Relaxed surfaces of CoGa3B4O12 (R32)

Miller indices refer to the conventional cell with roughly a = 4.5 Å, c = 56.3 Å. A slab's termination, or an adsorbate's site, needn't be the most stable one. Unless it was free, the lattice is the bulk crystal's, which may come from another functional.

A (10-11) slab (32 B, 8 Co, 24 Ga and 96 O atoms), relaxed in r2SCAN with the first 64 atoms held:
160
Lattice="9.0844 0 0 -2.2711 18.8028 0 0 0 21.8682" pbc="T T F"
B 0 2.397 8.221
O 1.378 2.427 8.188
B 4.542 2.397 8.221
O 5.92 2.427 8.188
O -0.716 16.73 8.4
O 3.827 16.73 8.4
O 2.961 0.191 8.491
O 7.503 0.191 8.491
Co 2.271 17.874 8.453
Co 6.813 17.874 8.453
O 0.897 14.374 8.7
B 2.271 14.377 8.698
O 5.44 14.374 8.7
B 6.813 14.377 8.698
O 0.687 9.621 8.908
O 5.229 9.621 8.908
Ga 2.271 10.816 8.947
Ga 6.813 10.816 8.947
O -0.686 12.011 8.986
O 3.856 12.011 8.986
B 2.271 7.258 9.196
O 3.644 7.258 9.195
B 6.813 7.258 9.196
O 8.186 7.258 9.195
O 3.88 2.513 9.425
O 8.422 2.513 9.425
Ga 2.271 3.7 9.444
Ga 6.813 3.7 9.444
O 0.688 4.894 9.484
O 5.231 4.894 9.484
O 0.891 0.274 9.684
B 2.271 0.274 9.684
O 5.433 0.274 9.684
B 6.813 0.274 9.684
O -1.583 14.457 9.884
O 2.959 14.457 9.884
Ga 0 15.651 9.923
Ga 4.542 15.651 9.923
O 1.609 16.838 9.943
O 6.151 16.838 9.943
B 0 12.094 10.172
O 1.373 12.094 10.172
B 4.542 12.094 10.172
O 5.915 12.094 10.172
O 1.585 7.341 10.382
O 6.127 7.341 10.382
Ga 0 8.535 10.421
Ga 4.542 8.535 10.421
O 2.958 9.73 10.46
O 7.5 9.73 10.46
B 0 4.974 10.67
O 3.169 4.977 10.668
B 4.542 4.974 10.67
O 7.711 4.977 10.668
O 2.961 0.358 10.876
O 7.503 0.358 10.876
Co 0 1.477 10.914
Co 4.542 1.477 10.914
O 1.555 2.621 10.967
O 6.098 2.621 10.967
B 2.271 16.954 11.147
B 6.813 16.954 11.147
O -0.893 16.924 11.179
O 3.649 16.924 11.179
O 7.709 0.228 5.814
O 1.407 13.722 5.857
O 5.941 13.711 5.86
O -1.062 12.377 6.019
O 3.48 12.375 6.015
O -0.694 16.203 5.986
O 3.904 16.17 5.993
Ga 2.294 15.33 6.229
Ga 6.801 15.326 6.232
O 3.133 6.595 6.333
B 2.212 12.623 6.335
B 6.754 12.618 6.339
B 8.747 0.755 6.446
O 7.69 6.585 6.356
O 1.061 5.244 6.52
O 5.61 5.25 6.526
O 0.688 9.08 6.491
O 5.232 9.075 6.492
Ga 2.274 8.202 6.709
Ga 6.816 8.195 6.715
B 2.33 5.507 6.834
B 6.881 5.488 6.837
O 0.793 0.133 6.92
O 8.43 2.059 7.031
O 3 18.766 7.047
Co 6.654 1.057 7.125
O 3.835 2.194 7.064
B -0.089 16.561 7.148
O 1.307 16.681 7.129
Co 2.337 1.271 7.164
B 4.463 16.595 7.156
O 5.871 16.672 7.19
O 1.54 11.903 7.344
O 6.083 11.899 7.348
Ga -0.009 13.006 7.417
Ga 4.53 13.002 7.414
B 0.075 9.437 7.648
B 4.618 9.436 7.648
O 3.227 9.558 7.617
O 7.768 9.555 7.619
O -1.483 14.322 7.617
O 3.06 14.316 7.619
O 7.562 4.769 7.841
O 2.995 4.813 7.857
Ga 0.015 5.897 7.917
Ga 4.559 5.882 7.924
O 1.485 7.209 8.111
O 6.027 7.203 8.113
O -0.786 12.143 11.257
O 3.756 12.149 11.255
Ga 2.288 13.47 11.444
Ga 6.828 13.455 11.45
O 0.724 14.539 11.511
O 5.291 14.582 11.527
O 5.331 5.035 11.748
O 5.497 9.796 11.748
B 2.347 9.916 11.72
B 6.888 9.915 11.72
O 0.788 5.03 11.751
O 0.956 9.793 11.75
Ga 2.262 6.346 11.951
Ga 6.802 6.349 11.954
O 3.81 7.45 12.024
O -0.731 7.452 12.019
O 3.578 2.671 12.238
O 8.143 2.679 12.176
B 2.182 2.79 12.22
B 6.735 2.757 12.211
Co 0.067 18.08 12.204
Co 4.383 18.294 12.243
O 5.272 0.586 12.32
O 1.564 17.156 12.303
O 6.159 17.292 12.337
O 0.795 0.415 12.449
B 0.058 13.844 12.534
B 4.61 13.863 12.531
Ga 0.003 11.15 12.658
Ga 4.545 11.156 12.653
O -1.21 14.107 12.847
O 3.339 14.101 12.842
O 2.961 10.276 12.875
O 7.502 10.271 12.876
B 6.476 18.596 12.921
B -0.059 6.733 13.028
B 4.483 6.729 13.032
O 0.862 12.756 13.035
O 5.418 12.766 13.013
Ga -0.013 4.025 13.135
Ga 4.565 4.021 13.139
O 1.209 6.974 13.349
O 1.577 3.15 13.381
O 6.176 3.182 13.375
O 5.751 6.977 13.352
O 3.678 5.63 13.511
O 8.211 5.64 13.507
O 7.71 0.32 13.554

A (10-11) slab with H2O added as an adsorbate (32 B, 8 Co, 24 Ga, 2 H and 97 O atoms), relaxed in r2SCAN with the first 48 atoms held:
163
Lattice="9.0844 0 0 -2.2711 18.8028 0 0 0 21.8682" pbc="T T F"
O 7.709 0.228 5.814
O 1.407 13.722 5.857
O 5.941 13.711 5.86
O -1.062 12.377 6.019
O 3.48 12.375 6.015
O -0.694 16.203 5.986
O 3.904 16.17 5.993
Ga 2.294 15.33 6.229
Ga 6.801 15.326 6.232
O 3.133 6.595 6.333
B 2.212 12.623 6.335
B 6.754 12.618 6.339
B 8.747 0.755 6.446
O 7.69 6.585 6.356
O 1.061 5.244 6.52
O 5.61 5.25 6.526
O 0.688 9.08 6.491
O 5.232 9.075 6.492
Ga 2.274 8.202 6.709
Ga 6.816 8.195 6.715
B 2.33 5.507 6.834
B 6.881 5.488 6.837
O 0.793 0.133 6.92
O 8.43 2.059 7.031
O 3 18.766 7.047
Co 6.654 1.057 7.125
O 3.835 2.194 7.064
B -0.089 16.561 7.149
O 1.307 16.681 7.129
Co 2.337 1.271 7.164
B 4.463 16.595 7.156
O 5.871 16.672 7.19
O 1.54 11.903 7.344
O 6.083 11.899 7.348
Ga -0.009 13.006 7.417
Ga 4.53 13.002 7.414
B 0.075 9.437 7.648
B 4.618 9.436 7.648
O 3.227 9.558 7.617
O 7.768 9.555 7.619
O -1.483 14.322 7.617
O 3.06 14.316 7.619
O 7.562 4.769 7.841
O 2.995 4.813 7.857
Ga 0.015 5.897 7.917
Ga 4.559 5.882 7.924
O 1.485 7.209 8.111
O 6.027 7.203 8.113
O 1.385 2.508 8.138
B 0.025 2.385 8.205
B 4.513 2.399 8.218
O 5.892 2.443 8.179
O -0.72 16.722 8.38
O 3.818 16.715 8.392
Co 6.829 17.832 8.423
Co 2.299 17.869 8.413
O 2.983 0.147 8.488
O 7.507 0.162 8.503
O 0.948 14.346 8.696
O 5.486 14.369 8.715
O -0.718 11.935 8.841
O 3.825 11.935 8.839
B 2.324 14.351 8.775
B 6.861 14.364 8.777
O 0.704 9.62 8.875
O 5.245 9.62 8.875
Ga 2.244 10.792 8.851
Ga 6.787 10.79 8.856
O 3.587 7.271 9.216
O 8.129 7.274 9.21
O 5.26 4.854 9.345
B 2.213 7.263 9.281
B 6.756 7.264 9.283
O 8.435 2.532 9.384
O 3.858 2.553 9.425
Ga 2.323 3.73 9.389
Ga 6.832 3.699 9.36
O 0.724 4.852 9.368
O 5.429 0.239 9.68
O 0.906 0.253 9.67
B 2.284 0.256 9.663
B 6.793 0.255 9.668
B -0.039 12.035 10.02
B 4.504 12.04 10.016
O -1.547 14.431 9.968
O 2.989 14.416 9.971
Ga 0.053 15.559 9.972
Ga 4.535 15.608 9.987
O 1.578 16.741 9.956
O 6.14 16.783 9.97
O 1.325 12.019 10.134
O 5.868 12.032 10.133
B 4.59 4.957 10.526
O 1.538 7.333 10.474
O 6.082 7.335 10.477
Ga -0.034 8.49 10.521
Ga 4.503 8.479 10.531
O 2.972 9.671 10.549
O 7.511 9.682 10.541
B 0.041 4.934 10.555
O 7.756 4.943 10.623
O 3.227 4.948 10.652
O 2.986 0.362 10.839
O 7.513 0.363 10.829
Co 4.581 1.426 10.946
Co 0.025 1.498 10.91
O 1.582 2.585 10.968
O 6.1 2.596 10.954
O -0.804 12.11 11.139
O 3.739 12.108 11.135
B 6.822 16.936 11.143
O -0.905 16.794 11.212
B 2.22 16.919 11.17
O 3.604 16.865 11.21
Ga 2.268 13.353 11.48
Ga 6.809 13.369 11.473
O 0.748 14.502 11.531
O 5.302 14.567 11.549
O 5.363 5.003 11.636
O 0.796 4.976 11.68
O 5.48 9.746 11.784
O 0.943 9.75 11.786
B 2.332 9.89 11.767
B 6.87 9.888 11.761
Ga 2.248 6.254 11.991
Ga 6.832 6.264 11.996
O 8.172 2.669 12.122
O 3.776 7.409 12.079
O -0.751 7.456 12.059
O 3.627 2.597 12.207
B 6.78 2.747 12.153
B 2.227 2.755 12.192
Co 0.035 18.069 12.153
Co 4.397 18.271 12.213
O 5.296 0.546 12.332
O 1.525 17.158 12.316
O 6.164 17.303 12.33
O 0.792 0.422 12.412
B 0.065 13.792 12.523
B 4.614 13.821 12.517
Ga -0.035 11.132 12.583
Ga 4.514 11.141 12.576
O 2.927 10.323 12.911
O 7.46 10.317 12.907
O 5.429 12.712 12.949
O -1.201 14.008 12.858
O 3.344 14.005 12.853
B 6.48 18.598 12.895
Ga 4.573 3.991 13.021
B -0.076 6.698 13.033
B 4.469 6.666 13.043
O 0.877 12.693 12.978
Ga 0.029 3.971 13.213
O 1.671 3.153 13.35
O 6.192 3.17 13.328
O 8.19 5.606 13.442
O 1.193 6.893 13.379
O 5.735 6.875 13.375
O 3.668 5.544 13.471
O 7.731 0.328 13.554
H 7.349 3.146 14.557
H 8.493 2.148 14.752
O 8.306 3.1 14.828

A (10-11) slab with H2O added as an adsorbate (32 B, 8 Co, 24 Ga, 2 H and 97 O atoms), relaxed in r2SCAN with the first 48 atoms held:
163
Lattice="9.0844 0 0 -2.2711 18.8028 0 0 0 21.8682" pbc="T T F"
O 7.71 0.32 5.814
O 3.678 5.63 5.857
O 8.211 5.64 5.861
O 1.577 3.15 5.987
O 6.176 3.182 5.994
O 1.209 6.974 6.019
O 5.751 6.977 6.016
Ga -0.013 4.025 6.233
Ga 4.565 4.021 6.229
B -0.059 6.733 6.34
B 4.483 6.729 6.336
O 0.862 12.756 6.333
O 5.418 12.766 6.355
B 6.476 18.596 6.447
O 2.961 10.276 6.493
O 7.502 10.271 6.492
O -1.21 14.107 6.521
O 3.339 14.101 6.526
Ga 0.003 11.15 6.71
Ga 4.545 11.156 6.715
B 0.058 13.844 6.834
B 4.61 13.863 6.837
O 0.795 0.415 6.919
O 5.272 0.586 7.048
O 6.159 17.292 7.032
O 3.578 2.671 7.13
B 2.182 2.79 7.149
O 1.564 17.156 7.065
Co 4.383 18.294 7.125
O 8.143 2.679 7.192
B 6.735 2.757 7.157
Co 0.067 18.08 7.164
O 3.81 7.45 7.344
O -0.731 7.452 7.349
Ga 2.262 6.346 7.417
Ga 6.802 6.349 7.415
O 0.788 5.03 7.617
O 5.331 5.035 7.62
O 0.956 9.793 7.618
O 5.497 9.796 7.62
B 2.347 9.916 7.648
B 6.888 9.915 7.649
O 5.291 14.582 7.841
Ga 2.288 13.47 7.925
Ga 6.828 13.455 7.918
O 0.724 14.539 7.857
O -0.786 12.143 8.112
O 3.756 12.149 8.113
O -0.886 16.837 8.137
O 3.616 16.913 8.183
B 6.838 16.948 8.193
B 2.237 16.962 8.222
Co 0.024 1.515 8.421
Co 4.568 1.48 8.417
O 1.554 2.631 8.379
O 6.088 2.637 8.387
O 2.98 0.396 8.514
O 7.513 0.381 8.505
O 3.215 5.013 8.698
O 7.758 4.993 8.714
B 0.048 4.986 8.776
B 4.59 5.004 8.774
O 6.092 7.423 8.841
Ga 4.509 8.559 8.85
O 1.551 7.415 8.852
Ga -0.029 8.559 8.851
O 2.974 9.733 8.877
O 7.516 9.733 8.878
O 1.316 12.077 9.22
O 5.858 12.083 9.219
B -0.058 12.087 9.282
B 4.483 12.09 9.283
O -1.538 14.496 9.348
O 2.988 14.498 9.349
Ga 0.061 15.639 9.389
Ga 4.544 15.666 9.364
O 1.588 16.81 9.437
O 6.155 16.776 9.361
O 0.908 0.295 9.7
B 2.293 0.312 9.705
O 5.44 0.31 9.69
B 6.805 0.301 9.674
O 3.862 2.616 9.93
O 8.437 2.582 9.915
Ga 6.807 3.735 9.965
Ga 2.325 3.766 9.966
O 0.725 4.916 9.969
O 5.257 4.946 9.968
B 2.223 7.309 10.033
B 6.772 7.317 10.018
O 8.136 7.331 10.135
O 3.587 7.336 10.152
Ga 2.234 10.872 10.535
Ga 6.775 10.873 10.531
O -0.73 12.019 10.479
O 3.812 12.019 10.48
B 2.318 14.402 10.532
B 6.859 14.41 10.521
O 0.704 9.678 10.557
O 5.24 9.685 10.558
O 5.495 14.423 10.632
O 0.954 14.405 10.653
O 7.543 0.201 10.827
O 3.003 0.252 10.886
Co 6.785 17.832 10.873
O -0.696 16.791 10.994
O 3.843 16.757 10.976
Co 2.332 17.942 10.967
B 0.013 2.429 11.107
B 4.512 2.435 11.144
O 6.008 7.248 11.138
O 1.379 2.517 11.194
O 5.896 2.501 11.172
O 1.457 7.226 11.156
O 7.549 4.828 11.534
O 3 4.857 11.534
Ga -0.007 5.972 11.462
Ga 4.528 5.987 11.468
O -1.455 14.369 11.64
O 3.089 14.353 11.641
B 0.056 9.469 11.772
B 4.597 9.466 11.775
O 3.206 9.605 11.797
O 7.751 9.613 11.789
Ga 0.007 13.098 11.988
Ga 4.551 13.103 11.988
O 1.522 11.94 12.089
O 6.067 11.945 12.084
Co 6.738 1.105 12.209
O 8.362 2.214 12.243
B -0.052 16.619 12.216
B 4.485 16.631 12.21
O 1.343 16.755 12.246
O 5.889 16.758 12.198
Co 2.305 1.322 12.268
O 3.843 2.224 12.292
O 3.11 18.797 12.365
B 2.316 5.541 12.537
B 6.869 5.567 12.504
Ga 2.231 8.219 12.593
Ga 6.779 8.222 12.577
O 1.046 5.278 12.875
O 5.604 5.373 12.861
O 0.644 9.039 12.919
O 5.19 9.032 12.919
O 3.102 6.645 13.013
O 7.696 6.655 12.965
B 6.754 12.699 13.048
Ga 6.847 15.38 13.049
B 2.212 12.697 13.051
Ga 2.328 15.377 13.055
O 1.029 1.004 13.422
B 8.788 1.431 13.445
O -1.063 12.496 13.383
O 3.481 12.49 13.382
O -0.662 16.242 13.371
O 3.935 16.171 13.363
O 1.408 13.814 13.471
O 5.946 13.813 13.469
O 7.717 0.583 13.682
H 0.144 3.487 14.239
O -0.263 2.686 14.624
H 7.924 2.916 14.898

A (10-11) slab with H2O added as an adsorbate (32 B, 8 Co, 24 Ga, 2 H and 97 O atoms), relaxed in r2SCAN with the first 48 atoms held:
163
Lattice="9.0844 0 0 -2.2711 18.8028 0 0 0 21.8682" pbc="T T F"
O 7.71 0.32 5.814
O 3.678 5.63 5.857
O 8.211 5.64 5.861
O 1.577 3.15 5.987
O 6.176 3.182 5.994
O 1.209 6.974 6.019
O 5.751 6.977 6.016
Ga -0.013 4.025 6.233
Ga 4.565 4.021 6.229
B -0.059 6.733 6.34
B 4.483 6.729 6.336
O 0.862 12.756 6.333
O 5.418 12.766 6.355
B 6.476 18.596 6.447
O 2.961 10.276 6.493
O 7.502 10.271 6.492
O -1.21 14.107 6.521
O 3.339 14.101 6.526
Ga 0.003 11.15 6.71
Ga 4.545 11.156 6.715
B 0.058 13.844 6.834
B 4.61 13.863 6.837
O 0.795 0.415 6.919
O 5.272 0.586 7.048
O 6.159 17.292 7.032
O 3.578 2.671 7.13
B 2.182 2.79 7.149
O 1.564 17.156 7.065
Co 4.383 18.294 7.125
O 8.143 2.679 7.192
B 6.735 2.757 7.157
Co 0.067 18.08 7.164
O 3.81 7.45 7.344
O -0.731 7.452 7.349
Ga 2.262 6.346 7.417
Ga 6.802 6.349 7.415
O 0.788 5.03 7.617
O 5.331 5.035 7.62
O 0.956 9.793 7.618
O 5.497 9.796 7.62
B 2.347 9.916 7.648
B 6.888 9.915 7.649
O 5.291 14.582 7.841
Ga 2.288 13.47 7.925
Ga 6.828 13.455 7.918
O 0.724 14.539 7.857
O -0.786 12.143 8.112
O 3.756 12.149 8.113
O -0.886 16.848 8.145
O 3.62 16.909 8.18
B 2.241 16.954 8.22
B 6.837 16.968 8.209
Co 0.013 1.518 8.426
Co 4.572 1.478 8.416
O 1.549 2.632 8.38
O 6.088 2.637 8.39
O 2.984 0.4 8.49
O 7.507 0.384 8.509
O 3.216 5.012 8.693
O 7.754 4.986 8.713
B 0.043 4.991 8.775
B 4.592 5.004 8.774
O 1.553 7.42 8.842
O 6.096 7.421 8.838
Ga 4.512 8.559 8.849
Ga -0.027 8.557 8.852
O 2.975 9.735 8.876
O 7.517 9.732 8.877
O 1.318 12.077 9.217
O 5.861 12.081 9.215
B -0.056 12.084 9.28
B 4.487 12.089 9.281
O -1.541 14.504 9.341
O 2.994 14.498 9.347
Ga 0.061 15.631 9.39
Ga 4.556 15.67 9.364
O 1.593 16.796 9.431
O 6.165 16.817 9.389
O 0.908 0.295 9.675
B 2.288 0.289 9.667
O 5.434 0.302 9.686
B 6.805 0.292 9.689
O 3.831 2.612 9.945
O 8.411 2.573 9.973
Ga 6.801 3.737 9.983
Ga 2.313 3.795 9.963
O 0.72 4.929 9.967
O 5.256 4.941 9.968
B 2.229 7.322 10.023
B 6.774 7.314 10.016
O 3.594 7.34 10.137
O 8.138 7.324 10.134
Ga 2.239 10.867 10.529
Ga 6.781 10.861 10.525
O -0.727 12.011 10.476
O 3.815 12.017 10.477
B 2.325 14.397 10.529
B 6.859 14.4 10.514
O 0.702 9.683 10.553
O 5.243 9.682 10.55
O 5.495 14.413 10.62
O 0.96 14.398 10.653
O 2.99 0.182 10.844
O 7.506 0.187 10.851
Co 6.836 17.867 10.915
O -0.696 16.755 10.992
O 3.837 16.762 10.978
Co 2.325 17.934 10.961
B 0.004 2.422 11.149
O 6.009 7.247 11.134
O 1.463 7.251 11.141
B 4.483 2.454 11.151
O 5.858 2.501 11.179
O 1.363 2.575 11.217
O 7.568 4.788 11.548
O 3.012 4.864 11.524
Ga -0.008 5.983 11.474
Ga 4.538 6.001 11.473
O -1.457 14.338 11.631
O 3.099 14.348 11.638
B 0.059 9.467 11.771
B 4.604 9.466 11.77
O 3.214 9.613 11.792
O 7.753 9.601 11.787
Ga 0.011 13.084 11.986
Ga 4.555 13.088 11.984
O 1.529 11.935 12.088
O 6.071 11.929 12.08
Co 2.284 1.285 12.152
B -0.05 16.591 12.219
B 4.502 16.613 12.196
O 1.343 16.74 12.247
O 5.905 16.695 12.155
Co 6.652 1.141 12.296
O 8.446 2.057 12.341
O 3.786 2.24 12.312
O 5.245 0.03 12.357
O 0.797 0.13 12.406
B 6.879 5.527 12.519
B 2.334 5.571 12.519
Ga 2.237 8.225 12.585
Ga 6.782 8.208 12.579
B 8.749 0.75 12.891
O 5.607 5.344 12.85
O 1.069 5.354 12.861
O 0.65 9.043 12.918
O 5.197 9.031 12.912
O 7.693 6.636 12.955
O 3.148 6.666 12.98
B 6.757 12.678 13.046
Ga 6.858 15.347 13.044
B 2.218 12.69 13.052
Ga 2.341 15.366 13.05
O -1.058 12.48 13.382
O 3.487 12.481 13.381
O -0.644 16.187 13.373
O 3.948 16.173 13.356
O 7.733 0.213 13.541
H 4.991 2.228 13.507
O 1.418 13.807 13.474
O 5.947 13.79 13.47
O 5.934 2.092 13.79
H 5.943 1.43 14.496

A (10-11) slab with H2O added as an adsorbate (32 B, 8 Co, 24 Ga, 2 H and 97 O atoms), relaxed in r2SCAN with the first 48 atoms held:
163
Lattice="9.0844 0 0 -2.2711 18.8028 0 0 0 21.8682" pbc="T T F"
O 7.709 0.228 5.814
O 1.407 13.722 5.857
O 5.941 13.711 5.86
O -1.062 12.377 6.019
O 3.48 12.375 6.015
O -0.694 16.203 5.986
O 3.904 16.17 5.993
Ga 2.294 15.33 6.229
Ga 6.801 15.326 6.232
O 3.133 6.595 6.333
B 2.212 12.623 6.335
B 6.754 12.618 6.339
B 8.747 0.755 6.446
O 7.69 6.585 6.356
O 1.061 5.244 6.52
O 5.61 5.25 6.526
O 0.688 9.08 6.491
O 5.232 9.075 6.492
Ga 2.274 8.202 6.709
Ga 6.816 8.195 6.715
B 2.33 5.507 6.834
B 6.881 5.488 6.837
O 0.793 0.133 6.92
O 8.43 2.059 7.031
O 3 18.766 7.047
Co 6.654 1.057 7.125
O 3.835 2.194 7.064
B -0.089 16.561 7.149
O 1.307 16.681 7.129
Co 2.337 1.271 7.164
B 4.463 16.595 7.156
O 5.871 16.672 7.19
O 1.54 11.903 7.344
O 6.083 11.899 7.348
Ga -0.009 13.006 7.417
Ga 4.53 13.002 7.414
B 0.075 9.437 7.648
B 4.618 9.436 7.648
O 3.227 9.558 7.617
O 7.768 9.555 7.619
O -1.483 14.322 7.617
O 3.06 14.316 7.619
O 7.562 4.769 7.841
O 2.995 4.813 7.857
Ga 0.015 5.897 7.917
Ga 4.559 5.882 7.924
O 1.485 7.209 8.111
O 6.027 7.203 8.113
O 1.386 2.513 8.136
B 0.021 2.39 8.206
B 4.515 2.379 8.219
O 5.89 2.433 8.187
O -0.719 16.726 8.374
O 3.815 16.714 8.391
Co 6.826 17.835 8.408
Co 2.3 17.87 8.42
O 2.983 0.143 8.485
O 7.499 0.166 8.511
O 0.948 14.343 8.696
O 5.487 14.362 8.718
O -0.718 11.935 8.846
O 3.825 11.929 8.838
B 2.323 14.345 8.774
B 6.86 14.37 8.779
O 0.704 9.619 8.876
O 5.247 9.616 8.876
Ga 2.242 10.795 8.851
Ga 6.785 10.796 8.851
O 3.589 7.27 9.218
O 8.131 7.269 9.217
O 5.26 4.839 9.342
O 0.727 4.852 9.342
B 2.215 7.265 9.28
B 6.757 7.262 9.281
O 3.862 2.52 9.439
O 8.431 2.546 9.381
Ga 2.324 3.718 9.388
Ga 6.831 3.681 9.361
O 0.898 0.273 9.642
B 2.279 0.248 9.66
O 5.427 0.236 9.701
B 6.793 0.25 9.685
O 6.149 16.773 9.897
B -0.043 12.039 10.026
B 4.506 12.035 10.015
O -1.541 14.443 9.97
O 2.989 14.4 9.968
Ga 0.072 15.574 9.968
Ga 4.517 15.617 9.993
O 1.595 16.736 9.977
O 1.321 12.015 10.143
O 5.87 12.023 10.131
B 0.042 4.948 10.516
B 4.591 4.947 10.524
O 1.542 7.336 10.476
O 6.084 7.332 10.477
Ga -0.031 8.489 10.528
Ga 4.508 8.487 10.528
O 3.227 4.939 10.647
O 7.763 4.93 10.625
O 2.971 9.667 10.552
O 7.517 9.671 10.551
O 2.976 0.33 10.836
O 7.522 0.357 10.842
Co 4.566 1.444 10.943
Co 0.01 1.466 10.908
O 1.566 2.591 10.977
O 6.107 2.581 10.986
O -0.809 12.118 11.146
O 3.741 12.1 11.134
O -0.88 16.861 11.136
B 6.833 16.934 11.065
O 3.609 16.839 11.243
B 2.218 16.929 11.208
Ga 2.272 13.356 11.478
Ga 6.814 13.383 11.471
O 0.755 14.509 11.536
O 5.292 14.544 11.537
O 0.811 5.005 11.633
O 5.362 5 11.634
O 0.942 9.746 11.794
O 5.484 9.742 11.787
B 2.333 9.889 11.771
B 6.874 9.885 11.768
Ga 2.274 6.266 11.988
Ga 6.822 6.259 11.985
O -0.747 7.417 12.08
O 3.794 7.414 12.085
O 3.609 2.597 12.229
O 8.164 2.629 12.181
B 6.767 2.749 12.202
B 2.211 2.752 12.201
O 6.168 17.202 12.235
Co -0.081 18.142 12.206
O 0.726 0.475 12.307
O 1.529 17.232 12.347
Co 4.588 18.195 12.263
O 5.343 0.524 12.429
B 0.068 13.806 12.526
B 4.615 13.805 12.515
Ga -0.035 11.135 12.587
Ga 4.517 11.14 12.578
H 2.406 18.65 12.689
O 2.929 10.321 12.913
O 7.465 10.312 12.914
O -1.198 14.048 12.86
O 3.347 13.982 12.861
Ga 0.04 3.991 13.045
Ga 4.598 3.985 13.048
B -0.062 6.665 13.047
B 4.482 6.659 13.048
O 0.864 12.699 12.987
O 5.44 12.705 12.951
B 6.757 18.349 13.136
O 1.632 3.161 13.359
O 6.204 3.186 13.357
O 1.206 6.866 13.384
O 5.751 6.862 13.38
O 3.676 5.541 13.466
O 8.214 5.551 13.466
O 7.847 0.046 13.661
O -1.133 17.699 13.805
H -1.265 16.764 14.011

A (10-11) slab with H2O added as an adsorbate (32 B, 8 Co, 24 Ga, 2 H and 97 O atoms), relaxed in r2SCAN with the first 48 atoms held:
163
Lattice="9.0844 0 0 -2.2711 18.8028 0 0 0 21.8682" pbc="T T F"
O 7.71 0.32 5.814
O 3.678 5.63 5.857
O 8.211 5.64 5.861
O 1.577 3.15 5.987
O 6.176 3.182 5.994
O 1.209 6.974 6.019
O 5.751 6.977 6.016
Ga -0.013 4.025 6.233
Ga 4.565 4.021 6.229
B -0.059 6.733 6.34
B 4.483 6.729 6.336
O 0.862 12.756 6.333
O 5.418 12.766 6.355
B 6.476 18.596 6.447
O 2.961 10.276 6.493
O 7.502 10.271 6.492
O -1.21 14.107 6.521
O 3.339 14.101 6.526
Ga 0.003 11.15 6.71
Ga 4.545 11.156 6.715
B 0.058 13.844 6.834
B 4.61 13.863 6.837
O 0.795 0.415 6.919
O 5.272 0.586 7.048
O 6.159 17.292 7.032
O 3.578 2.671 7.13
B 2.182 2.79 7.149
O 1.564 17.156 7.065
Co 4.383 18.294 7.125
O 8.143 2.679 7.192
B 6.735 2.757 7.157
Co 0.067 18.08 7.164
O 3.81 7.45 7.344
O -0.731 7.452 7.349
Ga 2.262 6.346 7.417
Ga 6.802 6.349 7.415
O 0.788 5.03 7.617
O 5.331 5.035 7.62
O 0.956 9.793 7.618
O 5.497 9.796 7.62
B 2.347 9.916 7.648
B 6.888 9.915 7.649
O 5.291 14.582 7.841
Ga 2.288 13.47 7.925
Ga 6.828 13.455 7.918
O 0.724 14.539 7.857
O -0.786 12.143 8.112
O 3.756 12.149 8.113
O -0.887 16.842 8.14
O 3.617 16.914 8.185
B 2.239 16.962 8.221
B 6.834 16.966 8.21
Co 0.016 1.519 8.417
Co 4.573 1.482 8.419
O 1.553 2.629 8.379
O 6.089 2.639 8.394
O 2.985 0.405 8.485
O 7.508 0.386 8.494
O 3.219 5.004 8.7
O 7.759 4.991 8.716
B 0.05 4.986 8.779
B 4.593 4.999 8.776
O 1.554 7.419 8.841
O 6.096 7.422 8.838
Ga 4.512 8.556 8.849
Ga -0.028 8.556 8.851
O 2.975 9.736 8.877
O 7.517 9.735 8.877
O 1.318 12.081 9.22
O 5.86 12.087 9.218
B -0.057 12.087 9.28
B 4.485 12.091 9.282
O -1.542 14.503 9.343
O 2.991 14.504 9.346
Ga 0.056 15.638 9.387
Ga 4.559 15.673 9.361
O 1.585 16.813 9.434
O 6.163 16.813 9.388
O 0.907 0.281 9.653
B 2.288 0.306 9.665
O 5.435 0.306 9.687
B 6.8 0.283 9.659
O 8.405 2.575 9.94
O 3.868 2.614 9.976
Ga 6.805 3.744 9.986
Ga 2.33 3.773 9.982
O 0.728 4.914 9.97
O 5.262 4.939 9.971
B 2.231 7.32 10.021
B 6.773 7.315 10.017
O 3.595 7.339 10.136
O 8.138 7.329 10.134
Ga 2.238 10.866 10.529
Ga 6.78 10.865 10.527
O -0.73 12.02 10.477
O 3.813 12.021 10.477
B 2.321 14.402 10.526
B 6.857 14.411 10.517
O 0.7 9.687 10.552
O 5.243 9.688 10.552
O 5.494 14.43 10.63
O 0.957 14.411 10.653
O 2.993 0.239 10.837
O 7.528 0.176 10.814
Co 6.833 17.899 10.924
O 3.831 16.747 10.977
O -0.7 16.773 10.995
Co 2.31 17.921 10.96
B -0.009 2.396 11.12
O 6.007 7.249 11.134
O 1.463 7.252 11.137
B 4.472 2.417 11.215
O 1.362 2.494 11.162
O 5.882 2.497 11.245
O 7.567 4.805 11.542
O 3.01 4.855 11.533
Ga -0.001 5.979 11.468
Ga 4.538 5.991 11.48
O 3.09 14.347 11.639
O -1.457 14.358 11.634
B 0.059 9.471 11.77
B 4.603 9.469 11.77
O 3.212 9.613 11.792
O 7.753 9.61 11.789
Ga 0.005 13.09 11.986
Ga 4.55 13.093 11.985
O 1.524 11.94 12.087
O 6.068 11.943 12.082
Co 6.676 1.078 12.158
Co 2.242 1.243 12.202
B -0.058 16.613 12.218
B 4.482 16.615 12.202
O 1.34 16.763 12.25
O 5.883 16.756 12.205
O 8.403 2.058 12.282
O 3.78 2.191 12.348
O 3.111 18.786 12.349
O 0.742 0.086 12.356
B 6.883 5.544 12.516
B 2.333 5.563 12.526
Ga 2.236 8.221 12.582
Ga 6.782 8.213 12.576
O 1.066 5.361 12.864
O 5.615 5.355 12.858
O 0.652 9.045 12.915
O 5.198 9.038 12.913
O 7.698 6.648 12.956
O 3.149 6.663 12.981
B 6.752 12.697 13.048
Ga 2.322 15.365 13.045
Ga 6.85 15.372 13.037
B 2.212 12.692 13.052
B 0.03 1.071 13.164
O -1.064 12.497 13.385
O 3.481 12.488 13.384
O -0.646 16.203 13.374
O 3.923 16.176 13.361
O 1.406 13.809 13.475
O 5.943 13.812 13.467
O 1.182 1.829 13.771
O 8.111 0.482 13.999
H 1.525 1.425 14.577
H 7.783 1.083 14.675
